Relaxed surfaces of Zn4SeS3 (R3m)

Miller indices refer to the conventional cell with roughly a = 3.8 Å, c = 37.7 Å. A slab's termination, or an adsorbate's site, needn't be the most stable one. Unless it was free, the lattice is the bulk crystal's, which may come from another functional.

A (11-23) slab (18 S, 6 Se and 24 Zn atoms), relaxed in r2SCAN+rVV10 with the first 18 atoms held:
48
Lattice="6.6554 0 0 -1.1092 12.7115 0 0 0 24.9662" pbc="T T F"
Zn 0 8.517 10.4
Se 0 10.929 10.768
Zn 2.218 11.83 10.906
S 3.328 1.408 11.256
Zn 5.546 2.148 11.369
S 5.546 4.449 11.721
Zn 1.109 5.189 11.834
S 1.109 7.49 12.186
Zn 3.328 8.226 12.299
Se 3.328 10.639 12.668
Zn 5.546 11.54 12.805
S 0 1.118 13.155
Zn 2.218 1.857 13.268
S 2.218 4.158 13.62
Zn 4.437 4.899 13.734
S 4.437 7.199 14.085
Zn 0 7.936 14.198
Se 0 10.348 14.567
Se -0.156 11.568 6.575
Zn 1.751 12.541 7.348
S 3.295 2.057 7.399
S 5.508 5.018 7.884
Zn 5.29 2.775 8.102
S 0.988 8.079 8.356
Zn 0.811 5.858 8.569
Zn -0.99 11.971 8.694
Se 3.308 11.272 8.801
Zn 2.948 8.937 8.974
S 0.029 1.578 9.434
Zn 2.209 2.382 9.375
S 2.244 4.681 9.893
Zn 4.439 5.475 9.853
S 4.425 7.771 10.32
Zn 2.298 11.122 14.805
S 3.352 0.769 15.029
Zn 5.567 1.513 15.183
S 5.547 3.865 15.518
Zn 1.151 4.521 15.618
S 1.252 6.895 15.895
Zn 3.478 7.868 16.124
Zn 5.246 11.195 16.281
Zn 1.912 1.492 16.607
Se 3.216 10.124 16.831
S 6.572 0.579 17.057
Zn 4.041 4.519 17.081
Zn -0.419 6.827 17.225
S 2.08 3.567 17.512
S 4.281 6.601 18.022
